Relaxed structures from a DFT study of an adlayer of cod on Rh(111)

They can include metastable forms and reference structures, such as a clean host or a free molecule. Learned potentials proposed many of the starting structures, and made any amorphous part.

A slab (C24H36Rh64), relaxed in rev-vdW-DF2 with the first 32 atoms held:
124
Lattice="10.7803 0 0 -5.3901 9.336 0 0 0 27.5" pbc="T T F"
Rh 0 1.556 6
Rh 2.695 1.556 6
Rh 5.39 1.556 6
Rh 8.085 1.556 6
Rh -1.347 3.89 6
Rh 1.347 3.89 6
Rh 4.043 3.89 6
Rh 6.738 3.89 6
Rh -2.695 6.224 6
Rh 0 6.224 6
Rh 2.695 6.224 6
Rh 5.39 6.224 6
Rh -4.043 8.558 6
Rh -1.348 8.558 6
Rh 1.348 8.558 6
Rh 4.043 8.558 6
Rh 1.347 0.778 8.2
Rh 4.043 0.778 8.2
Rh 6.738 0.778 8.2
Rh 9.433 0.778 8.2
Rh 0 3.112 8.2
Rh 2.695 3.112 8.2
Rh 5.39 3.112 8.2
Rh 8.085 3.112 8.2
Rh -1.347 5.446 8.2
Rh 1.347 5.446 8.2
Rh 4.043 5.446 8.2
Rh 6.738 5.446 8.2
Rh -2.695 7.78 8.2
Rh 0 7.78 8.2
Rh 2.695 7.78 8.2
Rh 5.39 7.78 8.2
Rh 8.076 4.664 10.343
Rh 5.392 0.003 10.375
Rh 8.074 0.011 10.406
Rh 1.344 2.347 10.367
Rh 4.052 2.329 10.372
Rh 6.732 2.318 10.395
Rh 9.418 2.323 10.365
Rh 0 4.676 10.375
Rh 2.687 4.675 10.361
Rh 5.388 4.676 10.37
Rh -1.332 6.992 10.371
Rh 1.339 7.019 10.402
Rh 4.036 7.008 10.372
Rh 6.731 7.005 10.369
Rh -2.704 9.327 10.369
Rh 5.389 9.332 10.355
Rh 0.015 1.559 12.492
Rh 2.681 1.566 12.506
Rh -1.365 3.909 12.474
Rh 4.027 3.914 12.513
Rh 6.694 3.914 12.502
Rh -2.677 6.226 12.508
Rh 2.716 6.239 12.517
Rh -1.376 8.54 12.491
Rh 4.022 8.56 12.516
Rh 5.364 1.569 12.648
Rh 1.345 3.894 12.611
Rh -4.072 8.569 12.616
Rh 0.021 6.193 12.717
Rh 5.422 6.253 12.678
Rh 1.313 8.609 12.655
Rh 8.111 1.57 12.819
H -1.856 3.515 14.513
C 5.442 1.068 14.712
C 8.216 2.668 14.652
H 6.513 3.953 14.66
C 0.935 4.12 14.663
C 0.431 5.519 14.735
C 6.038 6.756 14.68
C -4.532 8.224 14.658
H 0.019 8.283 14.733
C 0.76 9.101 14.686
H 4.357 0.893 14.819
H 9.947 1.439 14.777
C 8.846 1.415 14.869
H 0.141 3.379 14.857
H 6.996 6.234 14.86
H 5.303 8.758 14.862
H 1.249 6.193 15.034
H 2.11 0.566 15.149
H 2.598 2.803 15.055
H -1.736 5.454 15.061
H 3.952 6.509 15.22
H 2.421 7.868 15.186
H -2.442 8.34 15.209
C 6.959 3.16 15.316
H 2.948 4.513 15.341
C 2.175 3.739 15.465
H 4.962 5.099 15.534
C -3.392 8.846 15.46
C -0.817 5.76 15.594
C 4.946 6.199 15.588
C 1.912 8.748 15.613
C 5.838 2.179 15.679
H 4.938 2.795 15.845
H -0.933 6.841 15.778
C 8.368 0.46 15.944
H 7.254 3.72 16.23
H 3.857 9.252 16.322
H 1.479 8.394 16.573
H 6.057 1.714 16.66
H 8.028 1.08 16.792
H -0.764 3.931 16.766
C 1.896 3.504 16.975
C -0.767 5.018 16.954
C -3.593 8.826 17.001
H 1.061 2.784 17.062
C 5.065 6.642 17.073
H 4.746 7.693 17.15
H -4.594 9.235 17.229
H 2.526 0.19 17.442
H 2.779 3.005 17.409
H -1.695 5.244 17.503
C 6.442 6.499 17.644
C -3.411 7.466 17.612
H 4.341 6.052 17.659
C 1.601 4.756 17.755
C 0.432 5.41 17.76
H -2.42 7.256 18.027
H 6.704 5.529 18.082
H 2.425 5.168 18.346
H 0.349 6.333 18.346

A slab (C24H36Rh64), relaxed in rev-vdW-DF2 with the first 32 atoms held:
124
Lattice="10.7803 0 0 -5.3901 9.336 0 0 0 27.5" pbc="T T F"
Rh 0 1.556 6
Rh 2.695 1.556 6
Rh 5.39 1.556 6
Rh 8.085 1.556 6
Rh -1.347 3.89 6
Rh 1.347 3.89 6
Rh 4.043 3.89 6
Rh 6.738 3.89 6
Rh -2.695 6.224 6
Rh 0 6.224 6
Rh 2.695 6.224 6
Rh 5.39 6.224 6
Rh -4.043 8.558 6
Rh -1.348 8.558 6
Rh 1.348 8.558 6
Rh 4.043 8.558 6
Rh 1.347 0.778 8.2
Rh 4.043 0.778 8.2
Rh 6.738 0.778 8.2
Rh 9.433 0.778 8.2
Rh 0 3.112 8.2
Rh 2.695 3.112 8.2
Rh 5.39 3.112 8.2
Rh 8.085 3.112 8.2
Rh -1.347 5.446 8.2
Rh 1.347 5.446 8.2
Rh 4.043 5.446 8.2
Rh 6.738 5.446 8.2
Rh -2.695 7.78 8.2
Rh 0 7.78 8.2
Rh 2.695 7.78 8.2
Rh 5.39 7.78 8.2
Rh -0.001 0.002 10.36
Rh 2.695 0.006 10.371
Rh 5.399 0.005 10.376
Rh 8.075 0.009 10.374
Rh 1.353 2.334 10.354
Rh 4.029 2.324 10.367
Rh 9.418 2.345 10.368
Rh 6.724 2.36 10.384
Rh -0.026 4.657 10.38
Rh 2.686 4.677 10.36
Rh 5.396 4.665 10.374
Rh 8.074 4.659 10.418
Rh -4.044 7.017 10.371
Rh -1.354 6.998 10.363
Rh 1.344 7.004 10.37
Rh 4.04 6.992 10.362
Rh -0.022 1.568 12.478
Rh 5.37 1.566 12.514
Rh 8.046 1.558 12.512
Rh 1.343 3.893 12.492
Rh 4.004 3.895 12.5
Rh -0.03 6.238 12.506
Rh -2.683 6.264 12.515
Rh 5.345 6.259 12.507
Rh -1.335 8.574 12.515
Rh 4.051 8.565 12.495
Rh 2.649 6.222 12.633
Rh 2.668 1.567 12.657
Rh -4.037 8.611 12.658
Rh 1.37 8.552 12.66
Rh -1.356 3.873 12.825
Rh 6.704 3.937 12.802
H -2.592 6.627 14.49
H 7.883 1.318 14.607
H 5.799 5.785 14.558
C 1.985 6.54 14.631
C 2.103 1.267 14.686
H -0.51 2.12 14.653
C -1.354 2.824 14.736
C 6.662 5.089 14.655
C 1.844 8.012 14.681
C -3.764 9.194 14.703
H 0.988 6.075 14.758
H 1.292 1.995 14.862
H 5.193 3.595 14.942
C 6.277 3.75 14.919
C -0.949 4.169 14.932
H 2.805 8.499 14.928
H 4.854 9.298 14.939
H 0.141 4.299 14.984
H -2.941 8.543 15.036
H 4.029 6.031 15.144
H 5.964 0.318 15.229
C -2.947 5.849 15.23
C 8.249 2.091 15.334
H 3.647 2.628 15.282
H -0.234 8.091 15.282
H 4.106 0.922 15.412
H 2.853 4.745 15.437
C 3.012 5.835 15.518
H 5.571 7.795 15.503
C 0.717 8.602 15.52
C -5.049 8.886 15.474
C 3.282 1.631 15.577
C -1.694 5.175 15.78
C 7.024 2.832 15.859
H -0.993 5.994 16.008
H -3.358 6.493 16.035
H 8.657 1.479 16.166
H 6.317 2.062 16.206
H 7.295 3.403 16.765
H -1.915 4.709 16.758
C 0.339 0.109 16.923
H 0.296 1.211 16.873
C 2.984 6.264 17.009
C 2.94 1.697 17.093
H 3.363 7.297 17.074
C 0.974 8.546 17.053
H 2.062 2.357 17.217
H 2.005 8.893 17.246
H 4.807 9.109 17.427
H 0.304 9.276 17.538
H 3.78 2.201 17.603
H 3.701 5.627 17.556
C 1.625 6.176 17.63
C 0.744 7.186 17.648
C 2.696 0.364 17.745
C -3.844 9.011 17.695
H 1.329 5.208 18.05
H -0.245 7.012 18.087
H -3.898 8.037 18.195
H -1.853 9.26 18.291

A slab (C24H36Rh64), relaxed in rev-vdW-DF2 with the first 32 atoms held:
124
Lattice="10.7803 0 0 -5.3901 9.336 0 0 0 27.5" pbc="T T F"
Rh 0 1.556 6
Rh 2.695 1.556 6
Rh 5.39 1.556 6
Rh 8.085 1.556 6
Rh -1.347 3.89 6
Rh 1.347 3.89 6
Rh 4.043 3.89 6
Rh 6.738 3.89 6
Rh -2.695 6.224 6
Rh 0 6.224 6
Rh 2.695 6.224 6
Rh 5.39 6.224 6
Rh -4.043 8.558 6
Rh -1.348 8.558 6
Rh 1.348 8.558 6
Rh 4.043 8.558 6
Rh 1.347 0.778 8.2
Rh 4.043 0.778 8.2
Rh 6.738 0.778 8.2
Rh 9.433 0.778 8.2
Rh 0 3.112 8.2
Rh 2.695 3.112 8.2
Rh 5.39 3.112 8.2
Rh 8.085 3.112 8.2
Rh -1.347 5.446 8.2
Rh 1.347 5.446 8.2
Rh 4.043 5.446 8.2
Rh 6.738 5.446 8.2
Rh -2.695 7.78 8.2
Rh 0 7.78 8.2
Rh 2.695 7.78 8.2
Rh 5.39 7.78 8.2
Rh 8.078 4.663 10.343
Rh 5.393 0.003 10.375
Rh 8.07 0.011 10.409
Rh 1.343 2.347 10.365
Rh 4.052 2.331 10.37
Rh 6.735 2.319 10.392
Rh 9.419 2.323 10.367
Rh 0.002 4.678 10.37
Rh 2.687 4.677 10.361
Rh 5.388 4.678 10.371
Rh -1.332 6.992 10.369
Rh 1.339 7.021 10.408
Rh 4.035 7.007 10.37
Rh 6.731 7.005 10.371
Rh -2.703 9.326 10.369
Rh 5.386 9.331 10.357
Rh 0.012 1.554 12.494
Rh 2.679 1.565 12.502
Rh -1.365 3.908 12.475
Rh 4.03 3.919 12.512
Rh 6.705 3.913 12.504
Rh -2.673 6.218 12.508
Rh 2.718 6.241 12.523
Rh -1.369 8.533 12.487
Rh 4.019 8.555 12.508
Rh 5.366 1.574 12.618
Rh 1.345 3.888 12.596
Rh -4.064 8.568 12.622
Rh 0.025 6.187 12.727
Rh 5.426 6.255 12.688
Rh 1.308 8.602 12.694
Rh 8.109 1.581 12.817
H -1.864 3.361 14.65
H 4.25 0.952 14.748
C 5.34 1.1 14.673
H 6.584 3.907 14.688
C 0.963 4.08 14.651
C 0.462 5.478 14.73
C 6.089 6.745 14.681
C -4.42 8.205 14.676
H -0.125 8.315 14.734
C 0.636 9.115 14.702
C 8.823 1.272 14.841
H 9.926 1.356 14.767
C 8.189 2.535 14.76
H 0.168 3.341 14.849
H 7.031 6.187 14.844
H 5.462 8.787 14.922
H 2.618 2.752 15.018
H 1.286 6.155 15.011
H 3.601 8.531 15.028
H 2.295 0.484 15.142
H -1.694 5.382 15.086
H 3.993 6.5 15.239
H -2.316 8.226 15.196
H 2.989 4.462 15.292
C 6.931 3.084 15.367
C 2.212 3.694 15.435
C -3.24 8.771 15.456
C 8.48 0.007 15.578
H 5.015 5.108 15.578
C -0.775 5.707 15.606
C 4.993 6.209 15.605
C 5.731 2.191 15.658
H 4.863 2.861 15.77
H -0.903 6.786 15.79
C 1.657 8.874 15.798
H 1.711 7.792 16.006
H 7.216 3.622 16.296
H 8.988 0.061 16.564
H 5.869 1.724 16.654
H 1.263 9.322 16.731
H -0.69 3.883 16.785
C 1.964 3.465 16.951
C -0.696 4.97 16.968
C -3.428 8.773 16.999
H 1.132 2.744 17.056
C 5.127 6.692 17.075
H 4.866 7.761 17.112
H -4.405 9.237 17.228
H 2.731 0.101 17.428
H 2.856 2.967 17.368
H -1.616 5.192 17.532
C -3.317 7.412 17.625
C 1.684 4.72 17.73
H 4.37 6.16 17.674
C 6.491 6.49 17.657
C 0.514 5.373 17.752
H 6.704 5.513 18.107
H -2.342 7.16 18.054
H 2.519 5.133 18.305
H 0.44 6.3 18.333

A slab (C24H36Rh64), relaxed in rev-vdW-DF2 with the first 32 atoms held:
124
Lattice="10.7803 0 0 -5.3901 9.336 0 0 0 27.5" pbc="T T F"
Rh 0 1.556 6
Rh 2.695 1.556 6
Rh 5.39 1.556 6
Rh 8.085 1.556 6
Rh -1.347 3.89 6
Rh 1.347 3.89 6
Rh 4.043 3.89 6
Rh 6.738 3.89 6
Rh -2.695 6.224 6
Rh 0 6.224 6
Rh 2.695 6.224 6
Rh 5.39 6.224 6
Rh -4.043 8.558 6
Rh -1.348 8.558 6
Rh 1.348 8.558 6
Rh 4.043 8.558 6
Rh 1.347 0.778 8.2
Rh 4.043 0.778 8.2
Rh 6.738 0.778 8.2
Rh 9.433 0.778 8.2
Rh 0 3.112 8.2
Rh 2.695 3.112 8.2
Rh 5.39 3.112 8.2
Rh 8.085 3.112 8.2
Rh -1.347 5.446 8.2
Rh 1.347 5.446 8.2
Rh 4.043 5.446 8.2
Rh 6.738 5.446 8.2
Rh -2.695 7.78 8.2
Rh 0 7.78 8.2
Rh 2.695 7.78 8.2
Rh 5.39 7.78 8.2
Rh -1.346 7 10.344
Rh 2.687 0.002 10.374
Rh 5.398 0.001 10.366
Rh 1.343 2.327 10.36
Rh 4.031 2.334 10.364
Rh 6.737 2.343 10.355
Rh 9.428 2.334 10.37
Rh -0.011 4.667 10.37
Rh 2.689 4.688 10.376
Rh 5.396 4.672 10.366
Rh 8.079 4.671 10.373
Rh -4.048 7.026 10.371
Rh 1.359 7.014 10.396
Rh 4.034 7.008 10.371
Rh 2.688 9.328 10.408
Rh 5.375 9.326 10.405
Rh -0.044 1.582 12.516
Rh 5.364 1.593 12.492
Rh 8.078 1.558 12.51
Rh 1.32 3.885 12.511
Rh 4.026 3.896 12.505
Rh -0.019 6.191 12.498
Rh 5.405 6.232 12.497
Rh -2.725 6.257 12.505
Rh -1.372 8.553 12.49
Rh 2.684 1.565 12.593
Rh 6.729 3.879 12.616
Rh 2.686 6.216 12.644
Rh -1.4 3.923 12.695
Rh 3.995 8.531 12.658
Rh -4.045 8.608 12.707
Rh 1.302 8.59 12.801
H -0.858 8.342 14.468
H -0.019 6.034 14.64
C 0.238 8.154 14.6
C 1.615 0.042 14.72
H 5.806 0.934 14.734
C 2.609 1.147 14.651
C 7.253 3.645 14.656
C -2.16 4.219 14.691
C 3.025 6.578 14.713
C 3.781 7.852 14.696
H 7.284 2.556 14.843
H 3.728 5.734 14.834
H 4.86 7.635 14.755
C 0.995 9.332 14.832
H 3.618 0.791 14.906
H -2.208 5.311 14.872
H 0.61 0.437 14.956
H 1.437 2.949 14.971
H 5.165 3.864 15.11
H 9.375 0.572 15.219
H -0.846 2.571 15.212
H 3.176 3.137 15.223
H 6.09 5.367 15.262
C 0.441 6.827 15.286
C 2.329 2.45 15.393
H -2.464 7.764 15.373
C 6.126 4.282 15.463
H -4.172 7.391 15.505
C -1.125 3.564 15.606
H -0.204 4.165 15.594
C -3.439 8.203 15.639
C 3.48 9.017 15.627
C 1.852 6.355 15.663
H 1.773 5.266 15.822
C 7.42 0.058 15.935
H -0.196 6.814 16.197
H 7.428 1.085 16.329
H 2.13 6.773 16.649
H 3.984 8.81 16.597
H 1.651 8.773 16.766
C 2.119 2.261 16.921
C 6.211 4.043 16.997
H 1.135 1.791 17.08
H 8.457 2.551 17.104
C -1.594 3.374 17.076
C -3.428 8.585 17.147
H 6.371 2.964 17.173
H 2.083 3.256 17.397
H 5.225 4.286 17.428
H -4.376 9.102 17.378
C 3.198 1.414 17.523
C 3.137 0.077 17.583
H -0.723 3.043 17.667
C -2.203 4.593 17.697
C 7.266 4.868 17.674
H -3.433 7.649 17.722
H 4.113 1.921 17.85
H -1.385 8.863 17.965
H -1.524 5.303 18.184
H 6.916 5.786 18.153

A slab (C32H48Rh64), relaxed in rev-vdW-DF2 with the first 32 atoms held:
144
Lattice="10.7803 0 0 -5.3901 9.336 0 0 0 27.5" pbc="T T F"
Rh 0 1.556 6
Rh 2.695 1.556 6
Rh 5.39 1.556 6
Rh 8.085 1.556 6
Rh -1.347 3.89 6
Rh 1.347 3.89 6
Rh 4.043 3.89 6
Rh 6.738 3.89 6
Rh -2.695 6.224 6
Rh 0 6.224 6
Rh 2.695 6.224 6
Rh 5.39 6.224 6
Rh -4.043 8.558 6
Rh -1.348 8.558 6
Rh 1.348 8.558 6
Rh 4.043 8.558 6
Rh 1.347 0.778 8.2
Rh 4.043 0.778 8.2
Rh 6.738 0.778 8.2
Rh 9.433 0.778 8.2
Rh 0 3.112 8.2
Rh 2.695 3.112 8.2
Rh 5.39 3.112 8.2
Rh 8.085 3.112 8.2
Rh -1.347 5.446 8.2
Rh 1.347 5.446 8.2
Rh 4.043 5.446 8.2
Rh 6.738 5.446 8.2
Rh -2.695 7.78 8.2
Rh 0 7.78 8.2
Rh 2.695 7.78 8.2
Rh 5.39 7.78 8.2
Rh 5.379 0.002 10.382
Rh 10.772 0.002 10.397
Rh 1.338 2.329 10.364
Rh 4.035 2.336 10.397
Rh 6.724 2.333 10.363
Rh 9.422 2.336 10.382
Rh -0.014 4.667 10.363
Rh 2.684 4.67 10.382
Rh 5.38 4.662 10.364
Rh 8.077 4.67 10.397
Rh -1.358 6.997 10.364
Rh 1.34 7.004 10.397
Rh 4.029 7 10.363
Rh 6.727 7.003 10.382
Rh -2.709 9.334 10.363
Rh 2.685 9.331 10.364
Rh 2.664 1.56 12.513
Rh 8.06 1.557 12.489
Rh 1.322 3.891 12.489
Rh 6.707 3.893 12.513
Rh -0.031 6.228 12.513
Rh 5.365 6.225 12.489
Rh -1.373 8.559 12.489
Rh 4.012 8.561 12.513
Rh -0.015 1.588 12.664
Rh 5.375 1.55 12.66
Rh -1.363 3.885 12.659
Rh 4.028 3.922 12.663
Rh 2.68 6.218 12.66
Rh -2.71 6.256 12.664
Rh -4.058 8.553 12.659
Rh 1.333 8.59 12.663
C 5.56 1.01 14.71
C -0.483 2.041 14.688
C -1.179 3.346 14.709
C 3.561 4.373 14.688
C 2.865 5.678 14.71
C -3.178 6.709 14.688
C -3.874 8.014 14.709
C 0.866 9.041 14.688
H 3.529 0.391 14.838
H 7.569 2.728 14.836
H 0.833 5.059 14.838
H 4.874 7.396 14.836
H 9.592 1.212 14.86
H 2.855 3.545 14.86
H 6.897 5.88 14.86
H 0.16 8.213 14.86
H 6.218 1.786 15.115
H -0.522 4.122 15.114
H 3.522 6.454 15.115
H -3.217 8.79 15.114
H 1.373 1.113 15.306
H 5.416 3.444 15.305
H -1.322 5.781 15.306
H 2.721 8.113 15.305
C 4.225 1.025 15.414
H 3.791 2.028 15.396
C 8.267 3.361 15.413
H 7.833 4.364 15.396
C 1.53 5.693 15.414
H 1.096 6.696 15.396
C 5.572 8.029 15.412
H 5.138 9.032 15.396
H 8.06 0.516 15.494
H 1.321 2.852 15.495
H 5.365 5.183 15.494
H -1.374 7.52 15.495
C 0.721 1.941 15.606
C 4.764 4.273 15.606
C -1.975 6.609 15.606
C 2.069 8.941 15.606
H 8.436 1.727 16.797
H 1.698 4.06 16.8
H 5.741 6.395 16.797
H -0.996 8.728 16.8
C 4.252 0.479 16.864
C 8.292 2.814 16.862
C 1.556 5.147 16.864
C 5.597 7.482 16.862
H -0.341 0.865 17.147
C 0.359 1.719 17.104
H 3.701 3.198 17.146
C 4.402 4.051 17.104
H -3.036 5.533 17.147
C -2.337 6.387 17.104
H 1.006 7.866 17.147
C 1.707 8.719 17.104
H 3.246 0.628 17.283
H 7.287 2.961 17.281
H 0.551 5.296 17.283
H 4.591 7.628 17.281
H 1.28 1.38 17.6
H 5.323 3.71 17.6
H -1.415 6.048 17.6
H 2.628 8.379 17.6
C 5.28 0.997 17.819
C -1.46 3.332 17.818
C 2.585 5.665 17.819
C -4.156 7.999 17.818
C 6.525 0.513 17.914
C -0.216 2.848 17.914
C 3.83 5.181 17.914
C -2.911 7.516 17.914
H 4.98 1.783 18.515
H -1.762 4.118 18.514
H 2.285 6.451 18.515
H -4.457 8.786 18.514
H 7.185 0.941 18.675
H 0.444 3.277 18.675
H 4.49 5.609 18.674
H -2.252 7.945 18.676

A slab (C32H48Rh64), relaxed in rev-vdW-DF2 with the first 32 atoms held:
144
Lattice="10.7803 0 0 -5.3901 9.336 0 0 0 27.5" pbc="T T F"
Rh 0 1.556 6
Rh 2.695 1.556 6
Rh 5.39 1.556 6
Rh 8.085 1.556 6
Rh -1.347 3.89 6
Rh 1.347 3.89 6
Rh 4.043 3.89 6
Rh 6.738 3.89 6
Rh -2.695 6.224 6
Rh 0 6.224 6
Rh 2.695 6.224 6
Rh 5.39 6.224 6
Rh -4.043 8.558 6
Rh -1.348 8.558 6
Rh 1.348 8.558 6
Rh 4.043 8.558 6
Rh 1.347 0.778 8.2
Rh 4.043 0.778 8.2
Rh 6.738 0.778 8.2
Rh 9.433 0.778 8.2
Rh 0 3.112 8.2
Rh 2.695 3.112 8.2
Rh 5.39 3.112 8.2
Rh 8.085 3.112 8.2
Rh -1.347 5.446 8.2
Rh 1.347 5.446 8.2
Rh 4.043 5.446 8.2
Rh 6.738 5.446 8.2
Rh -2.695 7.78 8.2
Rh 0 7.78 8.2
Rh 2.695 7.78 8.2
Rh 5.39 7.78 8.2
Rh 2.697 0.005 10.37
Rh -1.335 2.328 10.369
Rh 1.348 2.324 10.374
Rh 4.034 2.329 10.383
Rh 6.74 2.339 10.37
Rh 0.002 4.673 10.37
Rh 2.707 4.662 10.369
Rh 5.39 4.658 10.374
Rh 8.077 4.663 10.383
Rh -4.031 6.996 10.369
Rh -1.348 6.992 10.374
Rh 1.339 6.997 10.383
Rh 4.045 7.007 10.37
Rh 0.012 9.33 10.369
Rh 2.695 9.325 10.374
Rh 5.382 9.331 10.383
Rh 5.385 1.513 12.506
Rh 8.078 1.556 12.509
Rh -1.353 3.847 12.506
Rh 1.341 3.89 12.509
Rh 2.69 6.181 12.506
Rh 5.383 6.224 12.51
Rh -4.048 8.515 12.506
Rh -1.355 8.558 12.51
Rh 0.019 1.532 12.635
Rh 2.673 1.545 12.647
Rh 4.062 3.865 12.636
Rh 6.716 3.879 12.647
Rh -2.676 6.199 12.637
Rh -0.022 6.213 12.647
Rh 1.367 8.534 12.636
Rh 4.02 8.547 12.647
C 0.681 1.156 14.623
C 4.727 3.487 14.623
C -2.011 5.821 14.624
C 2.028 8.157 14.623
H 0.566 0.065 14.719
C 2.103 1.545 14.697
H 4.611 2.396 14.719
C 6.149 3.875 14.698
H -2.128 4.73 14.72
C -0.59 6.208 14.698
H 1.913 7.066 14.719
C 3.45 8.546 14.697
H 7.321 2.091 14.919
H 0.584 4.424 14.917
H 4.621 6.762 14.914
H -2.117 9.096 14.914
H 8.925 0.257 15.005
H 2.188 2.593 15.003
H 6.235 4.923 15.004
H -0.503 7.256 15.005
H 9.499 1.936 15.127
H 2.766 4.273 15.126
H 6.807 6.603 15.13
H 0.065 8.935 15.129
C 3.006 0.645 15.523
H 6.804 0.635 15.505
C -0.258 1.933 15.53
H 0.068 2.969 15.505
C 7.052 2.976 15.526
C 3.789 4.266 15.53
C 0.315 5.309 15.524
H 4.12 5.301 15.507
C -2.949 6.6 15.532
H -2.62 7.635 15.508
C 4.354 7.646 15.523
C 1.089 8.934 15.531
H 3.964 1.139 15.727
H 8.009 3.471 15.73
H 1.272 5.805 15.727
H 5.312 8.14 15.726
H 5.571 1.865 16.65
H -1.166 4.198 16.649
H 2.875 6.532 16.646
H -3.865 8.867 16.645
C 2.409 0.15 16.866
C 6.455 2.484 16.87
C -0.281 4.817 16.869
C 3.759 7.152 16.867
H 10.274 0.372 16.995
C -0.339 1.456 17.004
H 3.539 2.705 16.996
C 3.706 3.789 17.004
H 7.584 5.039 16.998
C -3.029 6.122 17.007
H 0.843 7.374 16.996
C 1.011 8.457 17.006
H 7.202 1.814 17.321
H 0.466 4.146 17.318
H 4.507 6.481 17.315
H -2.233 8.814 17.316
H 9.523 1.885 17.436
H 2.786 4.218 17.434
H 6.833 6.552 17.438
H 0.092 8.887 17.438
C 2.02 1.191 17.868
C 0.812 1.767 17.92
C 6.064 3.526 17.87
C 4.856 4.103 17.921
C -0.67 5.859 17.87
C -1.878 6.435 17.922
C 3.37 8.193 17.868
C 2.162 8.77 17.921
H 2.771 1.477 18.612
H 6.814 3.813 18.615
H 0.082 6.145 18.613
H 4.121 8.479 18.612
H 7.367 0.165 18.715
H 0.627 2.498 18.714
H 4.669 4.834 18.714
H -2.063 7.167 18.715

A slab (C32H48Rh64), relaxed in rev-vdW-DF2 with the first 32 atoms held:
144
Lattice="10.7803 0 0 -5.3901 9.336 0 0 0 27.5" pbc="T T F"
Rh 0 1.556 6
Rh 2.695 1.556 6
Rh 5.39 1.556 6
Rh 8.085 1.556 6
Rh -1.347 3.89 6
Rh 1.347 3.89 6
Rh 4.043 3.89 6
Rh 6.738 3.89 6
Rh -2.695 6.224 6
Rh 0 6.224 6
Rh 2.695 6.224 6
Rh 5.39 6.224 6
Rh -4.043 8.558 6
Rh -1.348 8.558 6
Rh 1.348 8.558 6
Rh 4.043 8.558 6
Rh 1.347 0.778 8.2
Rh 4.043 0.778 8.2
Rh 6.738 0.778 8.2
Rh 9.433 0.778 8.2
Rh 0 3.112 8.2
Rh 2.695 3.112 8.2
Rh 5.39 3.112 8.2
Rh 8.085 3.112 8.2
Rh -1.347 5.446 8.2
Rh 1.347 5.446 8.2
Rh 4.043 5.446 8.2
Rh 6.738 5.446 8.2
Rh -2.695 7.78 8.2
Rh 0 7.78 8.2
Rh 2.695 7.78 8.2
Rh 5.39 7.78 8.2
Rh 2.683 0.001 10.361
Rh 5.381 0 10.385
Rh 10.768 0.007 10.397
Rh 1.336 2.328 10.367
Rh 4.037 2.332 10.401
Rh 6.722 2.328 10.366
Rh 9.422 2.335 10.38
Rh -0.007 4.669 10.355
Rh 2.687 4.666 10.384
Rh 5.382 4.658 10.369
Rh 8.075 4.675 10.392
Rh -1.358 6.999 10.363
Rh 1.343 7.003 10.398
Rh 4.026 6.998 10.364
Rh 6.722 7.007 10.38
Rh 2.684 9.329 10.361
Rh 8.063 1.543 12.484
Rh 2.662 1.558 12.519
Rh 1.317 3.888 12.492
Rh 6.708 3.893 12.514
Rh -0.03 6.231 12.51
Rh 5.361 6.223 12.488
Rh -1.372 8.566 12.491
Rh 4.008 8.557 12.514
Rh -1.363 3.908 12.601
Rh -4.073 8.577 12.632
Rh 5.379 1.526 12.695
Rh -0.023 1.605 12.717
Rh 4.033 3.897 12.653
Rh 2.68 6.188 12.678
Rh -2.72 6.283 12.664
Rh 1.342 8.571 12.669
H 7.357 3.092 14.55
C 5.635 0.932 14.741
C -0.646 2.128 14.7
C -1.3 3.455 14.655
C 3.602 4.263 14.693
C 2.871 5.549 14.711
C -3.202 6.853 14.668
C -3.932 8.139 14.69
C 0.908 8.942 14.716
H 9.381 1.327 14.796
H 6.87 6.029 14.844
H 4.84 7.433 14.803
H 2.916 3.424 14.9
H 0.182 8.13 14.875
H 3.602 0.329 14.967
H 0.984 4.644 15.028
H 6.333 1.693 15.103
H -0.652 4.229 15.08
H 3.512 6.347 15.109
H -3.313 8.952 15.089
C 8.096 3.569 15.239
H 0.935 6.391 15.201
H 7.807 4.616 15.296
H 5.523 5.013 15.255
H -1.321 5.957 15.269
H 2.67 7.88 15.343
C 1.54 5.501 15.43
C 5.508 8.096 15.383
H 5.032 9.078 15.374
H 8.18 0.276 15.516
C 4.319 0.979 15.494
H 1.139 1.179 15.511
H 3.878 1.978 15.47
H 5.366 3.279 15.453
H -1.428 7.688 15.513
C 4.83 4.222 15.58
C -1.999 6.758 15.591
C 2.102 8.766 15.639
C 0.44 1.989 15.758
H 1.05 2.899 15.791
H 8.057 1.821 16.465
C 7.915 2.898 16.607
H 5.811 6.454 16.703
C 5.579 7.519 16.82
H 6.868 3.019 16.909
C 4.391 0.492 16.966
C 1.647 5.385 16.978
H -0.889 8.735 16.951
H 9.987 0.829 17.119
C 4.513 4.454 17.083
H -3.069 5.638 17.09
C -2.365 6.486 17.079
C 1.732 8.595 17.144
C -0.107 1.693 17.189
H 4.252 5.511 17.21
H 0.934 7.838 17.2
H 2.319 6.186 17.32
H 4.569 7.584 17.258
H 3.406 0.693 17.413
H 0.651 5.614 17.391
C 3.379 3.67 17.645
C 2.114 4.094 17.575
H -1.452 6.123 17.577
H 2.61 8.161 17.65
C 8.8 3.323 17.732
H 5.435 4.288 17.667
C 5.484 1.028 17.836
H 0.757 1.343 17.771
C -4.203 8.063 17.792
C 6.697 0.469 17.916
C -2.953 7.597 17.903
C -0.784 2.781 17.982
H 1.356 3.479 18.043
H 3.573 2.727 18.154
H 8.413 4.064 18.435
H 5.287 1.91 18.451
H -4.535 8.828 18.496
H 7.44 0.921 18.58
H -2.311 8.019 18.682
H -0.275 3.11 18.893
